Relaxed structures from a DFT study of these cases:
- methoxo(methyl)bis(methylcyclopentadienyl)hafnium adsorbed on a full inhibitor layer of butanethiol (bound by BuSH → C4H9S* + ½ H2; 6.1 per nm²) on bare Cu(111)
- the reaction [C4H9S]* + Hf(MeCp)2Me(OMe) → Me* + [C4H9S]Hf(MeCp)2(OMe)* (Hf(MeCp)2Me(OMe) = methoxo(methyl)bis(methylcyclopentadienyl)hafnium) at a full inhibitor layer of butanethiol (bound by BuSH → C4H9S* + ½ H2; 6.1 per nm²) on bare Cu(111)
- the reaction Hf(MeCp)2Me(OMe) → Hf(MeCp)2(OMe)* + Me* (Hf(MeCp)2Me(OMe) = methoxo(methyl)bis(methylcyclopentadienyl)hafnium) at a full inhibitor layer of butanethiol (bound by BuSH → C4H9S* + ½ H2; 6.1 per nm²) on bare Cu(111)
- methoxo(methyl)bis(methylcyclopentadienyl)hafnium adsorbed on a full inhibitor layer of butanethiol (bound by BuSH → C4H9S* + ½ H2; 6.1 per nm²), less one molecule per cell, on bare Cu(111)
- the reaction Hf(MeCp)2Me(OMe) → Hf(MeCp)2(OMe)* + Me* (Hf(MeCp)2Me(OMe) = methoxo(methyl)bis(methylcyclopentadienyl)hafnium) at a full inhibitor layer of butanethiol (bound by BuSH → C4H9S* + ½ H2; 6.1 per nm²), less one molecule per cell, on bare Cu(111)
- the reaction [C4H9S]* + Hf(MeCp)2Me(OMe) → Me* + [C4H9S]Hf(MeCp)2(OMe) (Hf(MeCp)2Me(OMe) = methoxo(methyl)bis(methylcyclopentadienyl)hafnium) at a full inhibitor layer of butanethiol (bound by BuSH → C4H9S* + ½ H2; 6.1 per nm²), less one molecule per cell, on bare Cu(111)

They can include metastable forms and reference structures, such as a clean host or a free molecule. Learned potentials proposed many of the starting structures, and made any amorphous part.

A slab (C50Cu108H101HfOS9), relaxed in r2SCAN+rVV10 with the first 54 atoms held:
270
Lattice="13.0813 0 0 -6.5407 11.3288 0 0 0 35" pbc="T T F"
Cu 2.907 0 6
Cu 7.267 0 6
Cu 11.628 0 6
Cu 0.727 1.259 6
Cu 5.087 1.259 6
Cu 9.448 1.259 6
Cu -1.454 2.518 6
Cu 2.907 2.518 6
Cu 7.267 2.518 6
Cu 0.727 3.776 6
Cu 5.087 3.776 6
Cu 9.448 3.776 6
Cu -1.454 5.035 6
Cu 2.907 5.035 6
Cu 7.267 5.035 6
Cu -3.634 6.294 6
Cu 0.727 6.294 6
Cu 5.087 6.294 6
Cu -1.454 7.553 6
Cu 2.907 7.553 6
Cu 7.267 7.553 6
Cu -3.634 8.811 6
Cu 0.727 8.811 6
Cu 5.087 8.811 6
Cu -5.814 10.07 6
Cu -1.453 10.07 6
Cu 2.907 10.07 6
Cu 1.454 0 8.055
Cu 5.814 0 8.055
Cu 10.174 0 8.055
Cu -0.727 1.259 8.055
Cu 3.634 1.259 8.055
Cu 7.994 1.259 8.055
Cu 1.454 2.518 8.055
Cu 5.814 2.518 8.055
Cu 10.174 2.518 8.055
Cu -0.727 3.776 8.055
Cu 3.634 3.776 8.055
Cu 7.994 3.776 8.055
Cu -2.907 5.035 8.055
Cu 1.454 5.035 8.055
Cu 5.814 5.035 8.055
Cu -0.727 6.294 8.055
Cu 3.634 6.294 8.055
Cu 7.994 6.294 8.055
Cu -2.907 7.553 8.055
Cu 1.454 7.553 8.055
Cu 5.814 7.553 8.055
Cu -5.087 8.811 8.055
Cu -0.727 8.811 8.055
Cu 3.634 8.811 8.055
Cu -2.907 10.07 8.055
Cu 1.454 10.07 8.055
Cu 5.814 10.07 8.055
Cu 2.179 1.242 10.127
Cu 6.525 1.235 10.125
Cu 10.892 1.274 10.136
Cu -0.029 2.511 10.089
Cu 4.353 2.507 10.09
Cu 8.72 2.514 10.085
Cu 2.161 3.738 10.113
Cu 10.892 3.749 10.128
Cu 6.537 3.753 10.096
Cu -0.017 5.008 10.101
Cu 4.342 5.04 10.085
Cu 8.692 5.014 10.111
Cu -2.171 6.281 10.112
Cu 2.181 6.311 10.09
Cu 6.531 6.281 10.116
Cu -0.005 7.542 10.092
Cu 4.367 7.542 10.117
Cu 8.718 7.518 10.086
Cu -2.196 8.777 10.117
Cu 2.178 8.81 10.145
Cu 6.528 8.804 10.125
Cu -4.36 10.061 10.09
Cu 0.015 10.057 10.106
Cu 4.376 10.099 10.114
Cu -2.182 11.306 10.08
Cu 2.186 11.317 10.094
Cu 6.537 11.326 10.104
Cu 0.78 1.301 12.098
Cu 5.081 1.253 12.149
Cu 9.441 1.267 12.11
Cu 7.225 2.539 12.14
Cu 9.393 3.716 12.118
Cu 5.068 3.783 12.083
Cu -1.372 4.999 12.137
Cu 2.871 5.018 12.096
Cu 0.743 6.24 12.097
Cu 9.452 6.259 12.112
Cu 7.268 7.48 12.12
Cu -3.632 8.766 12.129
Cu -5.824 10.134 12.128
Cu -1.46 10.056 12.084
Cu 2.941 10.146 12.141
Cu -3.611 11.248 12.14
Cu 11.647 0.077 12.187
Cu 2.914 2.589 12.182
Cu 0.71 3.762 12.179
Cu 7.238 4.986 12.192
Cu 5.049 6.28 12.19
Cu -1.45 7.509 12.196
Cu 2.892 7.466 12.178
Cu 0.752 8.763 12.188
Cu 5.09 8.831 12.151
Cu 0.709 11.236 12.165
S -0.633 1.545 13.811
S 3.586 1.151 13.92
S 7.985 1.227 13.874
S 10.131 4.904 13.852
S 3.553 8.829 13.896
S 7.931 8.844 13.862
S -0.57 8.517 14.032
S 6.05 5.549 14.081
Cu -1.213 3.628 14.363
H 3.169 5.543 14.391
H 4.669 3.571 14.539
H 0.222 6.369 14.801
H -5.746 11.313 14.94
H 8.648 6.344 15.016
H 9.751 0.199 15.136
C 4.891 4.497 15.076
H 1.399 7.664 15.099
C 0.347 7.385 15.187
H 5.251 7.784 15.227
H -3.197 8.313 15.179
H -3.581 10.033 15.23
H -1.354 11.246 15.243
C 0.324 0.916 15.26
C 9.129 1.079 15.322
H 5.498 1.654 15.303
H 9.769 1.965 15.305
C -4.009 9.031 15.309
H 5.368 9.542 15.302
C 4.715 0.896 15.373
H 1.113 1.657 15.398
C 3.621 5.273 15.359
C 9.359 5.596 15.373
C 4.674 8.704 15.362
H 7.919 4.029 15.609
H 2.409 3.549 15.77
H 3.879 6.219 15.842
H -2.911 6.082 15.919
H 5.438 4.244 15.991
H 1.632 5.069 16.096
C 2.583 4.542 16.198
C 8.668 4.55 16.216
C -0.859 3.961 16.283
C 12.59 0.756 16.533
H 9.396 3.807 16.548
H -0.796 5.031 16.488
H 7.721 7.895 16.527
H 5.521 11.125 16.528
H 7.716 0.052 16.553
C 8.33 0.957 16.604
H 11.825 1.53 16.576
H 0.066 3.494 16.626
C -0.138 7.494 16.62
H 3.06 7.968 16.583
C -4.78 8.82 16.597
H 3.217 0.18 16.736
C 3.929 1.008 16.665
H 7.631 1.796 16.686
H 3.325 1.919 16.65
H -1.163 7.113 16.702
C 3.871 8.702 16.65
H -0.822 9.523 16.73
H -5.513 9.625 16.715
H 3.382 9.673 16.781
H -1.678 3.563 16.896
H 0.895 9.334 17.025
H 7.213 5.874 17.089
H 0.478 6.813 17.225
C -0.084 8.887 17.231
C 8.016 5.209 17.426
H 10.022 0.186 17.697
H 0.93 1.811 17.746
C 2.94 4.45 17.676
H 5.188 7.393 17.733
H -3.205 7.889 17.726
H 1.149 0.08 17.775
C 0.384 0.862 17.781
C 9.218 0.912 17.845
H 3.877 3.911 17.848
C -3.869 8.756 17.819
H -3.21 9.631 17.841
H 5.513 0.176 17.868
C 4.826 1.027 17.898
H 5.459 1.92 17.858
H 8.757 5.85 17.917
C 4.73 8.381 17.87
H 5.561 9.092 17.932
H 9.722 1.88 17.962
H 6.615 3.658 18.014
H 3.058 5.452 18.102
H 2.156 3.94 18.244
C 7.469 4.204 18.424
H 8.228 3.466 18.689
C -0.341 8.847 18.732
H -1.127 4.606 18.983
H -1.224 8.248 18.963
H 1.45 10.893 18.999
C 8.442 0.552 19.103
C -0.416 0.794 19.073
H 11.941 1.611 19.114
H 3.108 7.683 19.132
H 7.78 7.788 19.133
C -4.651 8.669 19.124
C 4.033 1.013 19.198
H 3.328 1.848 19.24
C 3.926 8.41 19.163
H -0.495 9.842 19.155
H 5.569 11.183 19.153
H 3.453 0.091 19.297
H 7.635 1.264 19.296
H 7.137 4.688 19.341
H 0.5 8.388 19.257
H 3.481 9.395 19.327
H -5.288 9.547 19.261
C -1.197 5.334 19.78
H 0.233 0.887 19.948
H 9.703 5.743 19.927
H 9.086 0.536 19.985
H 4.933 5.397 20.011
H 4.549 8.175 20.029
H -3.98 8.603 19.982
H 4.69 1.087 20.067
H 9.845 3.022 20.059
C -2.373 5.941 20.267
H 0.934 5.631 20.354
C -0.106 5.878 20.508
H 2.67 4.389 20.671
C 5.267 5.251 21.042
C 9.914 2.996 21.136
H 5.757 4.275 21.091
H 6.016 6.017 21.261
C -2.011 6.831 21.308
C -0.597 6.823 21.433
H 11.402 1.384 21.496
H 3.504 3.251 21.699
C 3.044 4.245 21.69
H 8.521 4.618 21.784
C 10.741 2.14 21.891
H -2.688 7.432 21.898
C 9.233 3.849 22.041
C 4.092 5.307 22.004
H 3.624 6.298 21.963
Hf -1.482 4.51 22.145
H 0.009 8.741 22.145
H 1.275 7.518 22.202
S 0.554 3.092 22.262
C 0.207 7.686 22.346
C 1.889 4.275 22.676
H 1.473 5.281 22.748
H 4.446 5.18 23.033
C 10.555 2.426 23.274
C 9.626 3.482 23.354
H -0.038 7.487 23.392
H 2.245 4.01 23.675
O -1.182 5.387 23.866
H -0.846 1.528 24.254
H 9.291 3.954 24.266
C 11.166 1.676 24.41
H 10.697 0.692 24.503
C -1.007 5.005 25.198
H -0.301 4.169 25.28
H 11.024 2.201 25.354
H -1.956 4.692 25.654
H -0.619 5.848 25.781

A slab (C46Cu108H92HfOS8), relaxed in r2SCAN+rVV10 with the first 54 atoms held:
256
Lattice="13.0813 0 0 -6.5407 11.3288 0 0 0 32.5" pbc="T T F"
Cu 2.907 0 6
Cu 7.267 0 6
Cu 11.628 0 6
Cu 0.727 1.259 6
Cu 5.087 1.259 6
Cu 9.448 1.259 6
Cu -1.454 2.518 6
Cu 2.907 2.518 6
Cu 7.267 2.518 6
Cu 0.727 3.776 6
Cu 5.087 3.776 6
Cu 9.448 3.776 6
Cu -1.454 5.035 6
Cu 2.907 5.035 6
Cu 7.267 5.035 6
Cu -3.634 6.294 6
Cu 0.727 6.294 6
Cu 5.087 6.294 6
Cu -1.454 7.553 6
Cu 2.907 7.553 6
Cu 7.267 7.553 6
Cu -3.634 8.811 6
Cu 0.727 8.811 6
Cu 5.087 8.811 6
Cu -5.814 10.07 6
Cu -1.453 10.07 6
Cu 2.907 10.07 6
Cu 1.454 0 8.056
Cu 5.814 0 8.056
Cu 10.174 0 8.056
Cu -0.727 1.259 8.056
Cu 3.634 1.259 8.056
Cu 7.994 1.259 8.056
Cu 1.454 2.518 8.056
Cu 5.814 2.518 8.056
Cu 10.174 2.518 8.056
Cu -0.727 3.776 8.056
Cu 3.634 3.776 8.056
Cu 7.994 3.776 8.056
Cu -2.907 5.035 8.056
Cu 1.454 5.035 8.056
Cu 5.814 5.035 8.056
Cu -0.727 6.294 8.056
Cu 3.634 6.294 8.056
Cu 7.994 6.294 8.056
Cu -2.907 7.553 8.056
Cu 1.454 7.553 8.056
Cu 5.814 7.553 8.056
Cu -5.087 8.811 8.056
Cu -0.727 8.811 8.056
Cu 3.634 8.811 8.056
Cu -2.907 10.07 8.056
Cu 1.454 10.07 8.056
Cu 5.814 10.07 8.056
Cu 2.186 1.246 10.115
Cu 6.522 1.246 10.111
Cu 10.892 1.257 10.122
Cu -0.016 2.513 10.074
Cu 4.362 2.524 10.112
Cu 8.714 2.514 10.103
Cu 2.188 3.749 10.088
Cu 6.53 3.74 10.113
Cu 10.894 3.749 10.119
Cu -0.039 5.024 10.085
Cu 4.358 5.022 10.096
Cu 8.723 5.025 10.111
Cu -2.187 6.303 10.116
Cu 2.189 6.3 10.086
Cu 6.521 6.288 10.084
Cu -0.016 7.536 10.079
Cu 4.362 7.529 10.114
Cu 8.71 7.544 10.099
Cu -2.193 8.794 10.122
Cu 2.185 8.806 10.116
Cu 6.519 8.811 10.113
Cu -4.36 10.069 10.104
Cu -0.006 10.058 10.083
Cu 4.366 10.091 10.111
Cu -2.178 11.295 10.109
Cu 2.183 11.318 10.102
Cu 6.541 11.308 10.11
Cu 0.737 1.289 12.092
Cu 5.054 1.259 12.129
Cu 9.488 1.264 12.123
Cu 0.735 3.796 12.076
Cu 2.866 5.028 12.086
Cu 7.263 5.023 12.079
Cu -3.658 6.349 12.149
Cu 0.732 6.261 12.075
Cu 7.198 7.486 12.099
Cu -3.598 8.816 12.126
Cu 0.731 8.77 12.096
Cu 5.044 8.81 12.135
Cu 0.685 11.257 12.096
Cu 7.237 2.536 12.171
Cu -1.4 2.552 12.193
Cu 2.885 2.591 12.191
Cu 9.434 3.732 12.161
Cu 5.089 3.771 12.201
Cu -1.441 5.036 12.154
Cu 5.072 6.284 12.187
Cu -1.404 7.513 12.201
Cu 2.874 7.467 12.187
Cu -5.833 10.109 12.158
Cu -1.425 10.072 12.176
Cu 2.904 10.117 12.159
Cu -3.632 11.299 12.164
Cu 5.124 11.325 12.197
S 8.042 1.243 13.838
S -5.068 8.812 13.822
S 10.13 5.029 13.917
S 3.446 8.792 13.938
S 3.481 1.275 13.966
S 11.71 1.292 14.073
S 5.024 5.054 14.083
S -1.358 8.83 14.06
H -0.082 4.339 14.47
H -0.25 6.059 14.736
H 0.843 0.602 14.789
H 7.258 4.365 14.757
H 5.483 2.181 14.948
H 5.497 7.932 14.892
H 0.768 8.015 14.925
H 5.504 0.402 14.955
H 0.601 2.325 15.036
H 7.024 6.097 14.976
H 0.662 9.772 15.021
C 0.129 1.346 15.144
C 6.555 5.119 15.119
H 5.328 9.689 15.121
C 4.897 1.286 15.166
C -0.419 5.083 15.205
C 4.811 8.727 15.19
C 0.107 8.844 15.185
H 9.259 2.702 15.283
H -3.875 10.244 15.309
C -1.898 4.889 15.447
C 8.49 1.952 15.48
H 2.225 4.22 15.491
C -4.654 9.495 15.479
H 2.145 5.968 15.589
H 7.589 2.45 15.843
H -2.101 3.891 15.85
H -5.56 9.988 15.838
H 9.843 0.394 16.047
H -3.329 7.91 16.035
C 1.916 5.048 16.136
H -2.303 5.634 16.139
C -4.216 8.41 16.437
H 8.177 0.123 16.542
C 8.954 0.889 16.452
C 0.43 4.96 16.464
H 8.077 7.655 16.502
C -0.266 1.081 16.589
C 4.378 1.28 16.59
C 6.183 4.885 16.575
H 3.697 7.526 16.569
C 4.239 8.479 16.571
C -0.388 8.738 16.619
H 12.306 0.112 16.655
H 3.706 0.427 16.723
H 5.651 3.931 16.665
H -0.996 7.831 16.731
H 3.778 2.181 16.767
H 3.507 9.257 16.81
H -1.061 9.579 16.825
H -1.002 1.828 16.914
H 5.466 5.652 16.893
H 0.21 4.005 16.958
H 2.539 5.025 17.035
H 1.682 0.382 17.137
H 8.096 4.107 17.192
H 0.141 5.746 17.175
H 6.086 0.287 17.449
H 7.946 5.832 17.366
H 6.082 7.712 17.386
H 1.423 9.561 17.424
C 0.943 1.092 17.517
H 6.181 2.033 17.504
H 1.429 2.073 17.457
C 7.399 4.894 17.498
H 1.35 7.821 17.497
C 5.493 1.191 17.628
C 0.748 8.726 17.635
H 10.011 2.264 17.737
C 5.315 8.448 17.653
H 5.826 9.418 17.685
C 9.254 1.475 17.83
C -3.928 8.974 17.824
H -3.108 9.698 17.752
H 8.357 1.968 18.223
H -4.799 9.534 18.181
H -2.777 7.249 18.435
H 4.09 11.25 18.46
C 9.727 0.42 18.82
C -3.57 7.89 18.829
C 0.61 0.747 18.962
C 4.946 1.187 19.049
H -0.825 3.459 18.972
H 1.683 3.473 19.021
C 7.029 4.718 18.965
H 4.267 7.127 19.017
H 8.654 7.249 19.046
C 4.739 8.114 19.023
H 2.42 10.982 18.965
H -6.37 11.077 19.037
H 6.489 3.781 19.127
H 1.269 6.132 19.117
C 0.257 8.83 19.072
H 4.276 0.335 19.207
H 4.375 2.098 19.244
H -0.28 9.769 19.233
H 6.379 5.529 19.305
H -0.431 8.018 19.321
H 3.975 8.841 19.312
H -0.109 1.448 19.389
H -1.254 6.052 19.47
H 1.504 0.764 19.591
H 7.918 4.705 19.601
H 9.949 0.859 19.794
H 5.746 1.127 19.79
C 2.001 4.14 19.807
H 5.51 8.112 19.796
H -3.222 8.314 19.773
H 1.086 8.791 19.784
C -1.222 3.864 19.89
C 1.778 5.538 19.86
C -1.435 5.242 20.159
C -1.59 3.142 21.041
C 2.711 3.773 20.974
C 2.364 6.022 21.052
H 11.572 2.076 21.183
H 3.016 2.774 21.242
H 2.351 7.049 21.392
C -1.987 5.369 21.458
Hf 0.417 4.548 21.701
C 2.945 4.937 21.748
H -1.804 7.482 21.792
H -3.449 6.858 21.925
C -2.055 4.071 22.007
C -2.399 6.633 22.135
H 0.837 1.739 22.211
C 0.741 2.628 22.844
H 4.77 4.988 22.861
H 10.707 3.833 23.012
C 3.691 5.002 23.039
O 0.332 5.719 23.234
H -2.281 6.549 23.215
H -0.099 2.452 23.523
H 1.648 2.683 23.456
H 3.458 5.915 23.587
H 1.502 7.38 23.599
H 3.455 4.153 23.682
C 0.728 6.756 24.067
H -0.122 7.405 24.312
H 1.133 6.36 25.006

A slab (C32Cu108H72S8), relaxed in r2SCAN+rVV10 with the first 54 atoms held:
220
Lattice="13.0813 0 0 -6.5407 11.3288 0 0 0 27.5" pbc="T T F"
Cu 2.907 0 6
Cu 7.267 0 6
Cu 11.628 0 6
Cu 0.727 1.259 6
Cu 5.087 1.259 6
Cu 9.448 1.259 6
Cu -1.454 2.518 6
Cu 2.907 2.518 6
Cu 7.267 2.518 6
Cu 0.727 3.776 6
Cu 5.087 3.776 6
Cu 9.448 3.776 6
Cu -1.454 5.035 6
Cu 2.907 5.035 6
Cu 7.267 5.035 6
Cu -3.634 6.294 6
Cu 0.727 6.294 6
Cu 5.087 6.294 6
Cu -1.454 7.553 6
Cu 2.907 7.553 6
Cu 7.267 7.553 6
Cu -3.634 8.811 6
Cu 0.727 8.811 6
Cu 5.087 8.811 6
Cu -5.814 10.07 6
Cu -1.453 10.07 6
Cu 2.907 10.07 6
Cu 1.454 0 8.055
Cu 5.814 0 8.055
Cu 10.174 0 8.055
Cu -0.727 1.259 8.055
Cu 3.634 1.259 8.055
Cu 7.994 1.259 8.055
Cu 1.454 2.518 8.055
Cu 5.814 2.518 8.055
Cu 10.174 2.518 8.055
Cu -0.727 3.776 8.055
Cu 3.634 3.776 8.055
Cu 7.994 3.776 8.055
Cu -2.907 5.035 8.055
Cu 1.454 5.035 8.055
Cu 5.814 5.035 8.055
Cu -0.727 6.294 8.055
Cu 3.634 6.294 8.055
Cu 7.994 6.294 8.055
Cu -2.907 7.553 8.055
Cu 1.454 7.553 8.055
Cu 5.814 7.553 8.055
Cu -5.087 8.811 8.055
Cu -0.727 8.811 8.055
Cu 3.634 8.811 8.055
Cu -2.907 10.07 8.055
Cu 1.454 10.07 8.055
Cu 5.814 10.07 8.055
Cu 2.183 1.245 10.119
Cu 6.52 1.245 10.114
Cu 10.891 1.256 10.125
Cu -0.015 2.512 10.076
Cu 4.36 2.523 10.113
Cu 8.713 2.513 10.105
Cu 2.187 3.75 10.091
Cu 6.526 3.741 10.114
Cu 10.894 3.748 10.121
Cu -0.041 5.024 10.09
Cu 4.356 5.023 10.097
Cu 8.722 5.024 10.109
Cu -2.189 6.3 10.117
Cu 2.187 6.299 10.09
Cu 6.519 6.292 10.089
Cu -0.016 7.534 10.081
Cu 4.36 7.529 10.114
Cu 8.709 7.544 10.103
Cu -2.195 8.793 10.124
Cu 2.182 8.806 10.12
Cu 6.518 8.81 10.119
Cu -4.361 10.067 10.107
Cu -0.006 10.057 10.084
Cu 4.364 10.089 10.11
Cu -2.178 11.295 10.109
Cu 2.181 11.318 10.105
Cu 6.543 11.306 10.112
Cu 0.733 1.287 12.102
Cu 5.053 1.263 12.134
Cu 9.489 1.266 12.13
Cu 0.735 3.796 12.084
Cu 2.865 5.029 12.092
Cu 7.265 5.027 12.075
Cu 0.732 6.26 12.083
Cu 7.202 7.49 12.111
Cu -3.597 8.813 12.135
Cu 0.726 8.77 12.103
Cu 5.045 8.808 12.136
Cu 0.685 11.255 12.101
Cu 7.232 2.543 12.17
Cu -1.401 2.554 12.194
Cu 2.882 2.592 12.192
Cu 9.433 3.733 12.161
Cu 5.084 3.777 12.203
Cu -1.437 5.035 12.162
Cu -3.659 6.347 12.151
Cu 5.074 6.286 12.19
Cu -1.406 7.51 12.199
Cu 2.872 7.468 12.19
Cu -5.831 10.107 12.165
Cu -1.426 10.076 12.171
Cu 2.902 10.118 12.161
Cu -3.635 11.294 12.163
Cu 5.124 11.318 12.192
S 8.031 1.245 13.833
S -5.058 8.82 13.839
S 10.133 5.025 13.916
S 3.464 8.798 13.938
S 3.486 1.266 13.958
S 11.743 1.284 14.065
S 4.986 5.057 14.088
S -1.328 8.832 14.052
H -0.08 4.346 14.514
H 7.22 4.344 14.733
H 0.858 0.593 14.846
H -0.261 6.06 14.804
H 0.792 7.995 14.907
H 5.52 7.958 14.896
H 5.484 0.375 14.977
H 5.47 2.153 14.984
H 0.624 2.325 15.043
H 7.007 6.078 14.961
H 0.69 9.751 15.036
C 6.529 5.105 15.105
H 5.335 9.711 15.125
C 4.876 1.259 15.185
C 0.143 1.352 15.167
C 4.826 8.746 15.193
C 0.132 8.822 15.182
H 9.221 2.691 15.309
C -0.437 5.076 15.254
H -3.846 10.233 15.335
C 8.458 1.93 15.488
C -1.92 4.87 15.458
C -4.626 9.486 15.503
H 2.178 4.153 15.606
H 2.144 5.9 15.733
H -2.123 3.865 15.841
H 7.55 2.414 15.852
H -5.527 9.98 15.875
H 9.82 0.375 16.043
H -3.302 7.891 16.034
H -2.345 5.601 16.153
C 1.868 4.979 16.255
C 8.924 0.857 16.449
C -4.187 8.387 16.445
H 8.154 0.083 16.525
C 0.371 4.931 16.539
H 8.104 7.632 16.499
C -0.304 1.135 16.604
C 4.333 1.246 16.6
C 6.171 4.871 16.564
H 3.72 7.534 16.567
C 4.254 8.491 16.573
C -0.372 8.684 16.609
H 12.282 0.159 16.686
H 3.654 0.396 16.719
H 5.63 3.922 16.659
H -0.99 7.781 16.692
H 3.733 2.148 16.772
H 3.514 9.261 16.813
H -1.038 9.526 16.832
H -1.067 1.878 16.862
H 5.467 5.645 16.892
H 0.111 3.986 17.029
H 8.081 4.072 17.161
H 2.459 4.922 17.174
H 0.091 5.725 17.242
H 7.951 5.798 17.338
H 1.586 0.445 17.354
H 6.102 7.735 17.386
H 1.381 7.755 17.443
H 6.031 0.247 17.473
H 6.124 1.992 17.538
H 1.363 2.172 17.489
C 7.396 4.865 17.474
H 1.404 9.5 17.495
C 0.847 1.213 17.6
C 0.753 8.632 17.635
C 5.435 1.149 17.651
C 5.331 8.466 17.655
H 5.836 9.439 17.692
C 9.21 1.432 17.836
H 9.966 2.222 17.752
C -3.895 8.924 17.844
H -3.057 9.628 17.788
H 8.308 1.917 18.224
H -4.756 9.501 18.202
H 4.033 11.19 18.446
H -2.765 7.182 18.467
C 9.679 0.368 18.818
C -3.573 7.818 18.839
C 7.034 4.69 18.942
C 0.383 1.035 19.04
H 4.285 7.14 19.013
H 8.638 7.18 19.009
C 4.758 8.126 19.025
H 2.366 10.939 18.971
C 4.878 1.132 19.068
H 6.486 3.757 19.105
C 0.237 8.607 19.067
H 12.98 0.065 19.182
H 4.214 0.275 19.217
H -0.387 7.727 19.245
H -0.339 1.806 19.318
H 4.296 2.036 19.27
H 6.396 5.508 19.288
H 3.996 8.851 19.321
H -0.373 9.49 19.279
H 7.924 4.668 19.575
H 1.221 1.094 19.738
H 9.922 0.798 19.792
H 5.674 1.071 19.813
H 5.532 8.118 19.796
H -3.26 8.221 19.804
H 1.057 8.584 19.789
